Relaxed surfaces of NbSc11Bi8S16Ca12 (P-3m1)

Miller indices refer to the conventional cell with roughly a = 8.0 Å, c = 19.9 Å. A slab's termination, or an adsorbate's site, needn't be the most stable one. Unless it was free, the lattice is the bulk crystal's, which may come from another functional.

A (01-12) slab (16 Bi, 24 Ca, 2 Nb, 32 S and 22 Sc atoms, net moment 3.2 μB), relaxed in r2SCAN+rVV10 with the first 48 atoms held:
96
Lattice="7.9914 0 0 0 24.303 0 0 0 23.9163" pbc="T T F"
Sc 3.996 8.247 10.344
Bi 2.006 6.085 10.443
Bi 5.985 6.085 10.443
Sc 0 8.228 10.368
Sc 0 3.942 10.531
Nb 3.996 3.942 10.531
S 1.997 10.069 10.494
S 5.995 10.069 10.494
Ca 0 12.104 10.487
Ca 3.996 12.105 10.488
S 1.998 14.087 10.518
S 5.994 14.087 10.518
Ca 0 16.093 10.531
Ca 3.996 16.093 10.531
S 1.998 18.099 10.544
S 5.994 18.099 10.544
Bi 2.006 1.799 10.619
Bi 5.985 1.799 10.619
Ca 0 20.083 10.574
Ca 3.996 20.081 10.574
S 1.997 22.117 10.568
S 5.995 22.117 10.568
Sc 3.996 23.939 10.718
Sc 0 23.959 10.694
Sc 1.991 10.225 13.199
Sc 6.001 10.225 13.199
Bi 0 8.064 13.3
Bi 3.996 8.066 13.287
S 0 12.044 13.337
S 3.996 12.041 13.34
Ca 1.999 14.075 13.333
Ca 5.993 14.075 13.333
Sc 1.998 5.913 13.375
Sc 5.994 5.913 13.375
S 0 16.058 13.362
S 3.996 16.058 13.362
Ca 1.998 18.064 13.375
Ca 5.994 18.064 13.375
S 0 20.07 13.389
S 3.996 20.07 13.388
Ca 1.997 22.053 13.418
Ca 5.994 22.053 13.418
S 0 24.087 13.41
S 3.996 24.084 13.414
Bi 0 3.759 13.464
Bi 3.996 3.761 13.451
Sc 2.005 1.6 13.552
Sc 5.986 1.6 13.552
Bi 0 4.085 7.332
Bi 3.996 4.093 7.34
Bi 0 24.073 7.478
Bi 3.996 24.067 7.502
S 0 12.125 7.635
S 3.996 12.126 7.628
Sc 1.998 6.252 7.676
Sc 5.993 6.252 7.676
S 0 8.098 7.662
S 3.996 8.1 7.668
Ca 1.996 10.154 7.735
Ca 5.995 10.154 7.735
Ca 1.998 14.135 7.744
Ca 5.993 14.135 7.744
S 0 16.15 7.667
S 3.996 16.15 7.668
Sc 2.013 1.945 7.78
Sc 5.979 1.945 7.78
Ca 1.998 18.136 7.789
Ca 5.993 18.136 7.789
S 0 20.204 7.775
S 3.996 20.206 7.773
Sc 1.994 22.025 8.037
Sc 5.998 22.025 8.037
Sc 0 12.134 15.865
Sc 3.996 12.086 15.87
Nb 0 7.928 16.057
Sc 3.996 7.934 16.143
S 2.003 13.94 16.132
S 5.989 13.94 16.132
Ca 0 16.016 16.118
Ca 3.996 16.014 16.118
Sc 0 3.608 16.237
Sc 3.996 3.65 16.216
S 1.998 18.005 16.238
S 5.994 18.005 16.238
Ca 0 20.025 16.163
Ca 3.996 20.025 16.162
Ca 0 24.015 16.172
Ca 3.996 24.014 16.18
S 2.002 1.771 16.251
S 5.99 1.771 16.251
S 1.998 22.036 16.274
S 5.994 22.036 16.274
Bi 1.966 10.065 16.446
Bi 6.025 10.065 16.446
Bi 1.966 5.812 16.615
Bi 6.025 5.812 16.615
